Relaxed structures: amorphous Al50Si35Zr15 oxynitride with 9% N

A learned potential made each cell by melting and quenching, and DFT then relaxed it at 0 K.

A cell of the glass, with its volume free (Al18N6O56Si13Zr6), relaxed in r2SCAN+rVV10:
99
Lattice="10.6372 0 0 0 10.6372 0 0 0 10.6372" pbc="T T T"
N 5.48 2.039 0.036
O 3.404 3.829 0.003
O 10.57 3.992 0.032
Al 3.44 2.133 0.213
Al 3.363 5.528 0.249
O 5.098 5.686 0.388
O 7.871 3.804 0.477
O 10.004 1.586 0.641
Si 9.188 4.714 0.551
O 2.96 8.749 0.649
O 0.619 9.636 0.622
Si 4.605 8.581 0.726
Al 6.491 0.623 0.896
O 5.173 10.027 1.194
O 9.46 8.3 1.315
O 8.097 0.299 1.401
O 2.506 6.08 1.739
O 3.215 1.519 1.892
Si 9.336 1.091 2.049
O 9.452 5.316 2.094
O 4.588 7.665 2.106
Si 0.022 9.231 2.079
Al 8.78 7.013 2.358
Al 2.727 7.935 2.405
O 5.957 1.092 2.535
Al 4.32 0.312 2.613
O 7.135 7.012 2.631
O 1.152 3.482 2.695
O 0.981 8.176 2.811
O 9.163 2.395 3.04
N 10.303 10.62 2.962
Al 2.107 4.981 3.056
Al 2.414 2.367 3.213
O 3.309 9.652 3.163
Al 5.645 7.04 3.403
O 3.401 3.851 3.684
O 6.076 3.263 3.818
Zr 9.965 4.058 3.794
Si 6.041 1.651 4.042
O 9.396 7.423 4.007
O 0.872 5.48 4.211
O 2.847 7.439 4.234
O 5.13 5.66 4.293
O 4.449 1.184 4.35
Si 4.862 4.116 4.534
Al 0.401 0.303 4.643
O 1.816 1.431 4.58
O 5.402 8.36 4.745
Al 3.71 8.935 4.697
O 7.123 0.812 4.861
N 8.441 5.036 4.901
Zr 0.876 7.407 5.034
Si 8.628 6.669 5.254
O 0.961 9.445 5.395
O 9.963 0.94 5.901
O 7.296 7.22 5.946
N 4.667 3.339 6.025
O 10.077 3.606 6.107
O 3.499 9.973 6.072
Al 8.181 1.174 6.184
Zr 3.238 1.575 6.225
Si 5.991 8.1 6.297
Si 8.494 4.118 6.355
O 9.784 7.006 6.394
N 7.469 2.824 6.619
N 1.789 7.442 6.916
Al 2.082 9.324 6.939
O 2.093 2.961 6.956
O 6.497 9.389 7.098
Si 5.868 3.078 7.168
O 4.917 7.312 7.185
Al 0.605 3.631 7.448
O 1.614 0.362 7.528
O 8.545 0.383 7.747
Al 10.392 0.661 7.72
O 5.243 1.574 7.75
O 8.392 5.039 7.685
O 0.596 5.274 8.168
Zr 9.25 6.602 8.433
Si 1.5 6.656 8.362
Al 7.524 9.779 8.429
O 5.857 4.048 8.471
O 10.509 2.363 8.605
O 2.926 9.007 8.566
Al 4.099 7.672 8.654
O 8.534 8.48 9.11
O 10.619 10.136 9.061
Si 5.294 1.053 9.304
O 2.886 6.395 9.293
O 0.385 7.483 9.322
O 3.737 0.672 9.643
O 6.505 10.629 9.615
Zr 1.961 10.243 9.792
O 5.175 8.121 9.95
Al 10.013 8.822 10.145
O 1.697 1.765 10.327
Si 0.219 2.442 10.255
O 8.911 6.038 10.32
Zr 5.977 4.076 10.428

A cell of the glass, with its volume free (Al19N5O57Si13Zr5), relaxed in r2SCAN+rVV10:
99
Lattice="10.5319 0 0 0 10.5319 0 0 0 10.5319" pbc="T T T"
Al 4.96 4.047 0.112
O 7.673 9.033 0.074
Si 0.783 7.699 0.166
N 7.793 5.758 0.28
Al 6.858 7.414 0.322
O 2.376 7.592 0.322
N 1.009 3.653 0.385
Zr 10.062 5.003 0.351
Al 3.674 1.059 0.52
O 5.283 0.169 0.577
Al 4.883 8.983 1.042
Si 9.086 1.781 1.135
O 6.224 3.068 1.137
O 8.615 3.401 1.173
O 7.774 0.834 1.316
Si 7.212 4.438 1.342
O 2.105 0.908 1.429
O 5.567 5.279 1.358
O 0.003 7.212 1.584
Al 1.141 2.405 1.698
Al 6.066 1.361 1.773
Al 7.548 9.568 1.915
N 6.261 8.109 2.01
O 3.51 9.401 1.954
O 4.392 1.72 2.298
O 10.199 1.657 2.261
O 0.952 9.391 2.567
Si 2.29 10.216 2.554
O 8.914 9.036 2.724
Si 10.314 8.325 2.832
O 7.527 4.983 2.911
O 2.031 3.062 3.028
Zr 5.629 6.44 3.036
O 6.605 0.182 3.2
O 10.141 4.322 3.25
O 3.705 6.697 3.398
Si 8.702 4.459 3.967
O 2.642 0.196 4.088
Zr 3.753 2.461 4.072
O 4.846 4.187 4.057
Al 1.048 3.787 4.288
O 10.507 7.722 4.271
O 8.195 2.979 4.484
O 1.435 5.576 4.46
O 4.939 9.183 4.519
Si 5.863 10.49 4.619
Si 2.829 6.448 4.725
O 6.239 6.105 5.031
O 5.097 1.3 5.066
O 8.916 5.561 5.164
Al 3.369 9.524 5.206
Al 10.483 6.379 5.284
O 2.472 7.978 5.366
O 9.05 0.547 5.531
O 2.355 3.136 5.487
Si 5.099 4.953 5.501
O 10.513 2.887 5.595
Si 9.012 2.191 5.666
N 3.639 5.637 5.965
O 8.456 8.296 5.986
O 6.707 10.17 6.098
Al 7.339 6.918 6.331
Si 8.41 9.837 6.413
O 5.746 3.938 6.522
O 0.917 6.382 6.781
Al 1.344 2.583 6.899
O 5.888 7.733 6.931
N 3.907 9.696 6.993
O 8.23 2.538 7.054
Al 1.832 7.911 7.109
O 2.137 1.049 7.225
Si 5.521 9.214 7.237
Al 2.423 5.452 7.322
O 0.893 9.257 7.482
O 7.785 6.051 7.716
Si 3.455 0.496 7.949
Zr 6.227 2.586 7.857
O 4.572 1.641 8.033
O 0.056 1.888 7.983
O 8.76 10.098 7.993
O 2.016 3.909 8.065
O 2.867 6.976 8.209
O 6.042 9.843 8.585
Zr 0.647 0.053 8.845
Al 9.086 2.325 8.773
Al 7.691 5.093 9.069
O 7.452 1.552 9.198
O 9.119 4.043 9.215
O 6.156 4.091 9.237
Al 7.534 10.287 9.33
O 2.861 0.244 9.494
Al 2.418 3.819 9.821
O 0.284 6.446 9.759
Al 3.561 6.889 9.826
O 3.636 5.134 9.99
O 9.74 1.353 10.224
O 0.322 9.171 10.237
O 5.078 7.709 10.269
O 3.733 2.728 10.415

A cell of the glass, with its volume free (Al18N6O56Si13Zr6), relaxed in r2SCAN+rVV10:
99
Lattice="10.7109 0 0 0 10.7109 0 0 0 10.7109" pbc="T T T"
Al 6.938 5.208 0.016
O 7.618 9.014 0.025
Al 10.667 9.082 0.157
O 3.567 8.599 0.275
O 10.296 4.884 0.671
O 6.185 6.738 0.709
O 8.831 0.595 0.908
O 7.573 4.168 1.18
Al 10.388 6.604 1.323
Si 1.817 0.417 1.372
O 3.454 4.127 1.478
O 9.624 8.345 1.549
N 1.217 9.503 1.489
Al 2.551 8.171 1.681
O 3.394 0.522 1.811
Al 9.11 4.276 1.906
O 3.505 6.66 1.939
O 5.712 9.561 1.948
Zr 7.824 9.562 1.911
O 0.916 1.402 2.354
Al 8.911 1.252 2.528
Si 3.624 5.187 2.643
O 9.3 5.907 2.576
Si 4.383 10.3 2.629
O 0.961 6.966 2.67
Zr 5.321 7.553 2.717
O 7.222 0.799 2.849
O 1.049 4.033 2.854
O 5.307 5.34 2.97
O 7.373 7.814 3.026
O 3.647 8.883 2.973
N 9.422 2.879 3.096
Si 0.456 2.623 3.339
O 9.381 10.378 3.259
Zr 0.031 8.947 3.381
O 5.979 2.937 3.553
O 4.914 0.429 3.893
Al 1.05 5.444 3.874
Al 8.388 6.597 3.869
Si 6.206 1.391 3.966
Si 6.092 4.437 4.104
O 1.545 9.874 4.119
N 2.911 5.334 4.222
O 7.608 4.998 4.331
O 5.299 7.515 4.686
O 9.447 7.745 4.742
N 0.424 2.359 5.009
O 10.415 5.111 5.034
O 6.836 1.394 5.424
Zr 9.244 3.561 5.354
O 5.252 4.553 5.465
O 2.825 0.981 5.63
Si 2.05 10.284 5.607
Si 3.69 4.963 5.698
O 3.033 9.076 6.031
Si 0.032 1.312 6.282
O 9.145 1.505 6.368
Zr 4.706 8.227 6.406
O 2.949 3.857 6.546
Al 8.998 7.811 6.47
N 0.588 10.43 6.487
Al 2.452 2.257 6.719
O 5.938 9.671 6.786
O 3.89 6.194 6.856
O 7.926 6.557 6.892
Zr 7.342 0.319 7.021
O 8.683 9.502 6.959
O 8.069 3.783 7.102
O 0.794 2.157 7.519
O 10.405 7.816 7.582
Al 10.33 9.594 7.792
O 5.678 1.786 7.954
Al 8.14 5.348 8.139
O 2.984 1.623 8.297
Al 7.087 2.845 8.335
O 1.699 6.059 8.33
Si 3.244 6.317 8.418
O 3.485 8.001 8.46
O 9.899 5.159 8.728
O 7.947 1.335 8.819
Al 0.175 6.65 8.775
Si 4.442 1.426 9.002
O 6.916 4.34 9.195
Al 1.353 1.92 9.274
O 5.714 8.218 9.256
O 4.491 10.522 9.357
O 3.955 5.403 9.531
N 10.242 10.141 9.476
Si 4.266 8.933 9.612
O 7.838 6.525 9.664
O 10.285 2.365 9.849
O 1.746 3.627 9.824
Al 9.282 0.906 9.94
Al 0.008 4.057 9.906
O 4.468 2.549 10.151
Si 6.871 7.704 10.242
Al 3.405 3.936 10.442
O 0.273 7.331 10.435
O 1.792 0.898 10.579

A cell of the glass, with its volume free (Al19N5O57Si13Zr5), relaxed in r2SCAN+rVV10:
99
Lattice="10.5346 0 0 0 10.5346 0 0 0 10.5346" pbc="T T T"
O 6.493 0.68 0.034
O 6.79 5.991 0.035
O 9.538 8.364 0.108
Al 3.54 3.591 0.28
O 5.896 8.545 0.277
Zr 7.847 9.597 0.373
O 1.624 1.107 0.503
O 9.918 2.295 0.684
O 4.983 2.532 0.761
Al 0.541 8.757 0.839
Si 6.337 7.162 1.05
O 7.631 3.686 1.218
O 1.04 7.058 1.198
Si 0.293 1.228 1.426
Zr 0.851 5.109 1.374
O 10.159 10.232 1.662
O 1.965 9.26 1.838
Zr 6.568 1.818 1.892
O 2.666 3.561 1.88
O 7.567 7.88 1.85
O 5.093 6.66 1.99
Zr 3.06 7.486 2.054
O 7.828 0.17 2.199
O 9.796 4.601 2.434
Si 8.223 4.315 2.698
O 2.328 5.749 2.893
O 0.492 1.578 2.973
O 5.322 1.329 3.293
Si 3.031 4.301 3.309
Al 9.241 10.261 3.328
N 7.461 5.636 3.382
O 7.964 2.881 3.477
Al 2.221 9.788 3.484
O 4.573 4.555 3.632
Al 5.673 5.859 3.558
Al 7.685 7.477 3.597
N 3.558 8.568 3.695
O 2.823 0.844 4.013
O 5.989 7.558 4.232
O 8.613 8.806 4.226
O 0.575 9.611 4.25
Al 1.324 2.019 4.434
O 2.171 3.579 4.454
Si 4.419 0.97 4.588
O 8.831 0.665 4.823
Si 4.763 8.542 4.891
Al 8.732 2.447 5.042
O 10.436 2.963 5.209
N 5.025 10.158 5.428
O 4.362 2.18 5.635
O 0.991 5.926 5.678
Si 0.673 9.655 5.899
Al 8.328 9.787 5.875
O 1.157 0.745 5.956
Al 0.823 4.266 6.089
O 4.33 7.518 6.062
O 7.753 3.136 6.258
O 7.001 8.808 6.414
O 4.44 4.86 6.535
O 1.698 8.632 6.506
O 9.844 9.44 6.814
O 1.955 2.985 6.981
Al 1.339 6.974 6.996
Al 5.869 10.498 7.096
Si 4.22 6.35 7.159
O 7.698 0.527 7.259
Si 1.133 1.643 7.357
Zr 4.163 3.066 7.368
O 10.118 1.694 7.709
O 0.011 4.482 7.668
Al 7.584 3.845 7.761
Al 6.59 8.034 7.911
O 5.295 1.382 8.033
N 2.75 6.415 7.956
O 8.202 5.424 8.199
N 5.509 6.627 8.282
O 10.41 7.062 8.285
O 5.329 9.282 8.285
O 1.975 0.757 8.368
Si 8.726 1.187 8.356
O 6.03 3.979 8.608
Si 9.778 5.526 8.576
O 7.898 8.45 8.936
Al 9.667 8.697 8.86
O 8.237 2.643 9.036
O 3.565 2.63 9.325
O 9.13 0.051 9.438
Si 5.813 5.406 9.382
Al 2.984 6.123 9.662
Al 4.51 8.859 9.749
Si 2.109 0.129 9.839
Al 4.947 1.428 9.813
O 1.17 9.34 9.775
O 3.737 10.449 10.078
O 9.826 4.963 10.172
O 4.408 5.107 10.2
O 2.046 4.795 10.34
Al 8.893 3.469 10.517
O 3.445 7.646 10.487

A cell of the glass, with its volume free (Al18N6O56Si13Zr6), relaxed in r2SCAN+rVV10:
99
Lattice="10.6581 0 0 0 10.6581 0 0 0 10.6581" pbc="T T T"
Zr 7.904 5.261 0.142
O 1.877 6.022 0.245
O 6.134 6.719 0.477
Si 4.907 10.481 0.601
O 6.244 4.053 0.682
Al 9.535 0.316 0.949
O 9.467 6.246 0.946
Al 5.076 5.333 1.011
O 0.505 0.932 1.06
O 5.59 1.175 1.112
Si 1.427 2.217 1.285
O 0.519 3.608 1.392
Si 0.839 8.667 1.479
Zr 7.176 2.304 1.568
O 4.726 9.338 1.73
O 8.459 4.023 1.751
O 10.12 9.383 1.873
Al 2.271 6.188 2.007
O 8.389 0.717 2.205
O 7.438 8.58 2.201
N 3.852 5.424 2.278
O 2.501 1.892 2.461
Zr 9.937 5.182 2.521
N 1.727 7.891 2.567
Si 5.979 8.992 2.79
Al 8.952 8.649 3.033
O 1.151 5.543 3.291
O 6.146 4.789 3.412
O 9.772 7.168 3.529
O 6.226 10.41 3.546
O 5.439 7.766 3.641
O 7.212 2.381 3.663
Si 4.537 4.829 3.661
Al 8.236 0.84 3.997
Si 3.056 2.039 3.968
O 9.778 1.832 4.148
O 4.02 3.313 4.078
Al 0.829 7.192 4.182
O 9.108 9.877 4.292
Al 7.274 3.956 4.421
O 8.954 4.689 4.454
O 3.844 0.796 4.704
O 1.769 2.082 4.968
O 4.341 5.657 5.046
Al 5.608 0.21 5.112
Al 4.76 7.635 5.201
Si 0.17 2.033 5.292
O 3.002 7.75 5.281
O 0.722 8.671 5.44
O 7.336 0.657 5.592
Si 9.923 4.864 5.768
O 0.331 6.117 5.761
Al 9.966 9.709 5.816
O 5.399 9.269 5.891
O 10.625 3.448 6.065
O 6.739 4.257 6.125
O 0.026 0.727 6.324
Al 5.334 5.308 6.438
Si 2.117 8.532 6.35
O 5.894 6.947 6.486
Al 3.457 0.785 6.585
O 8.859 8.666 6.646
O 5.154 1.174 6.729
O 2.678 9.933 6.789
O 9.133 5.334 7.114
Zr 6.991 8.599 7.083
Al 6.876 1.243 7.178
Al 0.201 6.486 7.591
O 1.8 7.521 7.622
Al 7.818 4.234 7.698
O 4.193 4.945 7.735
N 7.99 2.453 7.814
O 2.496 1.482 7.947
Al 0.77 0.89 8.019
O 7.078 10.422 8.143
O 0.305 9.895 8.315
O 1.16 5.217 8.444
O 6.533 4.838 8.792
O 10.06 7.416 8.833
O 6.997 7.763 8.932
N 10.626 2.162 9.01
Si 5.01 4.245 8.999
O 4.779 2.68 9.128
Si 8.937 2.377 9.2
Zr 2.818 6.387 9.213
Si 10.415 8.861 9.408
Al 3.368 1.727 9.51
O 4.301 7.764 9.524
N 9.043 4.104 9.606
Al 7.622 10.418 9.78
Zr 0.461 3.969 9.874
Si 5.831 7.9 10.029
O 4.184 5.071 10.146
O 9.16 9.606 10.201
O 3.717 0.185 10.259
O 6.126 9.563 10.431
N 8.279 1.37 10.455
O 0.978 8.709 10.543
O 2.242 2.623 10.555

A cell of the glass, with its volume free (Al19N5O57Si13Zr5), relaxed in r2SCAN+rVV10:
99
Lattice="10.5776 0 0 0 10.5776 0 0 0 10.5776" pbc="T T T"
Si 9.354 2.711 0.044
Al 6.556 8.841 0.108
O 5.007 9.694 0.144
O 3.864 4.809 0.334
O 1.993 2.917 0.406
O 8.223 8.01 0.624
Si 3.515 3.209 0.834
Al 4.374 6.431 0.904
Si 0.595 6.61 0.869
O 1.83 7.702 0.884
Zr 8.994 9.9 1.02
O 5.95 7.082 1.107
O 1.081 5.097 1.156
O 6.548 4.232 1.358
O 9.634 3.269 1.507
Al 5.05 10.132 1.89
O 10.18 7.053 2.022
O 6.79 9.357 1.962
O 3.408 9.475 1.955
Al 0.454 3.929 2.335
O 3.775 3.13 2.375
Al 7.001 7.588 2.401
O 3.587 6.766 2.465
Al 2.428 8.197 2.544
Si 7.027 4.568 2.869
O 7.909 5.971 2.893
O 9.716 9.894 2.904
O 5.382 0.788 3.025
O 1.046 2.665 3.312
Al 9.607 6.352 3.486
O 7.89 3.434 3.6
O 5.59 4.84 3.649
O 1.229 8.442 3.769
Al 4.218 3.585 3.948
O 0.221 5.08 3.863
Al 4.504 6.3 3.907
O 5.969 7.548 3.851
Si 10.318 9.01 4.159
O 9.299 7.746 4.444
O 3.256 4.98 4.497
Si 5.545 1.012 4.618
Si 0.792 2.053 4.764
O 1.563 0.677 4.914
O 7.139 1.358 4.975
O 4.71 2.363 5.023
Si 8.158 2.61 5.01
O 3.911 7.554 5.035
Al 1.565 4.897 5.127
Al 5.473 8.542 5.23
N 9.725 1.898 5.387
N 5.109 10.257 5.558
O 10.293 9.729 5.657
N 1.481 3.211 5.938
O 8.08 3.697 6.203
O 1.675 6.362 6.173
Si 2.885 7.435 6.287
Al 1.466 10.336 6.389
O 2.287 8.862 6.464
Al 9.348 0.373 6.682
O 6.196 7.851 6.702
O 2.828 0.915 7.125
Al 4.52 0.18 7.232
Zr 9.824 3.332 7.225
O 10.239 5.211 7.151
Si 2.377 2.506 7.274
O 7.947 10.015 7.322
O 3.941 6.708 7.371
Al 7.647 8.341 7.566
O 0.266 0.072 7.833
O 8.765 1.634 7.951
N 3.682 3.307 8.022
Zr 0.448 6.8 8.089
N 5.689 1.263 8.194
O 9.042 7.499 8.155
Al 5.115 7.836 8.252
O 4.235 9.334 8.277
O 1.147 2.554 8.361
Al 7.381 0.707 8.589
Zr 3.738 5.224 8.8
O 1.839 7.99 8.821
Si 4.939 2.531 8.928
O 1.791 5.221 8.95
O 6.708 7.985 9.095
O 5.773 4.006 9.24
Si 0.399 0.132 9.488
O 9.991 3.719 9.533
Al 1.166 3.744 9.713
Al 8.564 6.936 9.823
O 4.242 7.094 9.807
O 1.955 0.151 9.893
O 7.801 5.412 9.933
O 10.322 6.567 10.057
Zr 3.036 9.087 10.098
O 7.572 10.378 10.147
O 10.314 9.396 10.201
O 7.755 2.689 10.286
O 10.016 1.195 10.444
Si 6.979 4.144 10.364
O 4.474 2.251 10.498
